Relaxed surfaces of Ti2Si3Al (Amm2)

Miller indices refer to the conventional cell with roughly a = 3.6 Å, b = 3.6 Å, c = 13.6 Å. A slab's termination, or an adsorbate's site, needn't be the most stable one. Unless it was free, the lattice is the bulk crystal's, which may come from another functional.

A (001) slab with H added as an adsorbate (Al8HSi24Ti16), relaxed in r2SCAN with the first 24 atoms held:
49
Lattice="0 7.2159 0 -7.1883 -3.6079 0 0 0 26.4972" pbc="T T F"
Si -3.594 0 6.294
Si 0 0 6.294
Si -3.594 3.608 6.294
Si 0 3.608 6.294
Ti -5.391 -1.804 6.557
Ti -5.391 1.804 6.557
Ti -1.797 1.804 6.557
Ti -1.797 5.412 6.557
Al -3.594 -1.804 8.623
Si -5.391 0 8.614
Si -1.797 0 8.614
Al -3.594 1.804 8.623
Al 0 1.804 8.623
Si -5.391 3.608 8.614
Si -1.797 3.608 8.614
Al 0 5.412 8.623
Ti -3.594 0 10.687
Ti 0 0 10.687
Ti -3.594 3.608 10.687
Ti 0 3.608 10.687
Si -5.391 -1.804 11.174
Si -5.391 1.804 11.174
Si -1.797 1.804 11.174
Si -1.797 5.412 11.174
Si -3.593 -1.803 12.805
Si -3.593 1.803 12.805
Si 0 1.805 12.805
Si 0 5.411 12.805
Ti -5.395 0 13.302
Ti -1.794 0 13.294
Ti -5.394 3.608 13.291
Ti -1.793 3.608 13.3
Al -3.599 0 15.343
Al -0.002 0 15.345
Al -3.587 3.608 15.341
Si -5.388 -1.804 15.382
Si -5.388 1.804 15.382
Si -1.796 1.809 15.386
Al 0.001 3.608 15.361
Si -1.796 5.407 15.386
Ti -3.582 1.801 17.42
Ti -3.582 5.414 17.42
Ti -7.178 -1.829 17.453
Ti -7.178 1.829 17.453
Si -1.829 0 17.627
Si -5.327 3.608 17.57
Si -5.401 0 17.728
Si -1.773 3.608 17.719
H -0.304 0 18.487

A (001) slab with H added as an adsorbate (Al8HSi24Ti16), relaxed in r2SCAN with the first 24 atoms held:
49
Lattice="0 7.2159 0 -7.1883 -3.6079 0 0 0 26.4972" pbc="T T F"
Si -5.391 0 6.311
Si -1.797 0 6.311
Si -5.391 3.608 6.311
Si -1.797 3.608 6.311
Ti -3.594 -1.804 6.567
Ti -3.594 1.804 6.567
Ti 0 1.804 6.567
Ti 0 5.412 6.567
Si -5.391 -1.804 8.598
Al -3.594 0 8.645
Al 0 0 8.645
Si -5.391 1.804 8.598
Si -1.797 1.804 8.598
Al -3.594 3.608 8.645
Al 0 3.608 8.645
Si -1.797 5.412 8.598
Ti -5.391 0 10.706
Ti -1.797 0 10.706
Ti -5.391 3.608 10.706
Ti -1.797 3.608 10.706
Si -3.594 -1.804 11.174
Si -3.594 1.804 11.174
Si 0 1.804 11.174
Si 0 5.412 11.174
Si -5.391 -1.805 12.804
Si -5.392 1.802 12.808
Si -1.796 1.802 12.808
Si -1.797 5.411 12.804
Ti -3.594 -0.003 13.316
Ti -3.594 3.606 13.319
Ti 0 3.607 13.322
Ti 0 7.215 13.322
Al -7.185 -1.805 15.379
Al -3.594 -1.8 15.373
Si -5.398 0 15.381
Si -1.791 0 15.381
Al -3.594 1.801 15.359
Si -5.394 3.603 15.38
Si -1.794 3.603 15.38
Al -0.003 5.41 15.379
Ti -5.412 1.789 17.441
Ti -1.776 1.789 17.441
Ti -5.368 -1.81 17.469
Ti -1.82 5.406 17.469
Si -3.594 3.539 17.594
Si -3.594 0.043 17.676
Si -7.185 3.601 17.729
Si -0.003 3.601 17.729
H -3.594 -1.479 18.489

A (001) slab with H added as an adsorbate (Al8HSi24Ti16), relaxed in r2SCAN with the first 24 atoms held:
49
Lattice="0 7.2159 0 -7.1883 -3.6079 0 0 0 26.4972" pbc="T T F"
Si -3.594 0 6.294
Si 0 0 6.294
Si -3.594 3.608 6.294
Si 0 3.608 6.294
Ti -5.391 -1.804 6.557
Ti -5.391 1.804 6.557
Ti -1.797 1.804 6.557
Ti -1.797 5.412 6.557
Al -3.594 -1.804 8.623
Si -5.391 0 8.614
Si -1.797 0 8.614
Al -3.594 1.804 8.623
Al 0 1.804 8.623
Si -5.391 3.608 8.614
Si -1.797 3.608 8.614
Al 0 5.412 8.623
Ti -3.594 0 10.687
Ti 0 0 10.687
Ti -3.594 3.608 10.687
Ti 0 3.608 10.687
Si -5.391 -1.804 11.174
Si -5.391 1.804 11.174
Si -1.797 1.804 11.174
Si -1.797 5.412 11.174
Si -3.594 -1.802 12.799
Si -3.594 1.806 12.804
Si 0 1.806 12.799
Si 0 5.414 12.804
Ti -5.391 0.003 13.304
Ti -1.797 0.001 13.301
Ti -5.391 3.61 13.302
Ti -1.798 3.609 13.301
Al -3.584 -0.003 15.348
Al -0.01 3.605 15.348
Si -5.391 -1.807 15.387
Al -0.007 0.002 15.352
Si -5.391 1.798 15.38
Si -1.8 1.802 15.384
Al -3.587 3.61 15.352
Si -1.794 5.41 15.384
Ti -7.173 -1.794 17.449
Ti -3.61 -1.794 17.449
Ti -3.567 1.811 17.431
Ti -0.027 5.419 17.431
Si -5.391 0.069 17.595
Si -5.391 3.545 17.622
Si -1.796 0.007 17.71
Si -1.798 3.614 17.71
H -5.391 -2.14 18.371

A (001) slab with H added as an adsorbate (Al8HSi24Ti16), relaxed in r2SCAN with the first 24 atoms held:
49
Lattice="0 7.2159 0 -7.1883 -3.6079 0 0 0 26.4972" pbc="T T F"
Si -5.391 0 6.311
Si -1.797 0 6.311
Si -5.391 3.608 6.311
Si -1.797 3.608 6.311
Ti -3.594 -1.804 6.567
Ti -3.594 1.804 6.567
Ti 0 1.804 6.567
Ti 0 5.412 6.567
Si -5.391 -1.804 8.598
Al -3.594 0 8.645
Al 0 0 8.645
Si -5.391 1.804 8.598
Si -1.797 1.804 8.598
Al -3.594 3.608 8.645
Al 0 3.608 8.645
Si -1.797 5.412 8.598
Ti -5.391 0 10.706
Ti -1.797 0 10.706
Ti -5.391 3.608 10.706
Ti -1.797 3.608 10.706
Si -3.594 -1.804 11.174
Si -3.594 1.804 11.174
Si 0 1.804 11.174
Si 0 5.412 11.174
Si -5.39 -1.8 12.816
Si -5.39 1.801 12.816
Si -1.798 1.808 12.816
Si -1.798 5.409 12.816
Ti -3.584 0 13.301
Ti 0 0 13.289
Ti -3.604 3.608 13.301
Ti 0 3.608 13.297
Al -3.594 -1.804 15.377
Si -5.391 0 15.372
Si -1.796 0 15.403
Al -3.594 1.804 15.377
Al 0 1.796 15.37
Si -5.392 3.608 15.403
Si -1.797 3.608 15.372
Al 0 5.421 15.369
Ti -5.399 -1.821 17.439
Ti -5.4 1.821 17.439
Ti -1.789 1.787 17.439
Ti -1.789 5.429 17.439
Si 0 3.608 17.554
Si -3.604 0.001 17.698
Si -3.584 3.608 17.698
Si 0 7.215 18.357
H 0 7.212 19.88
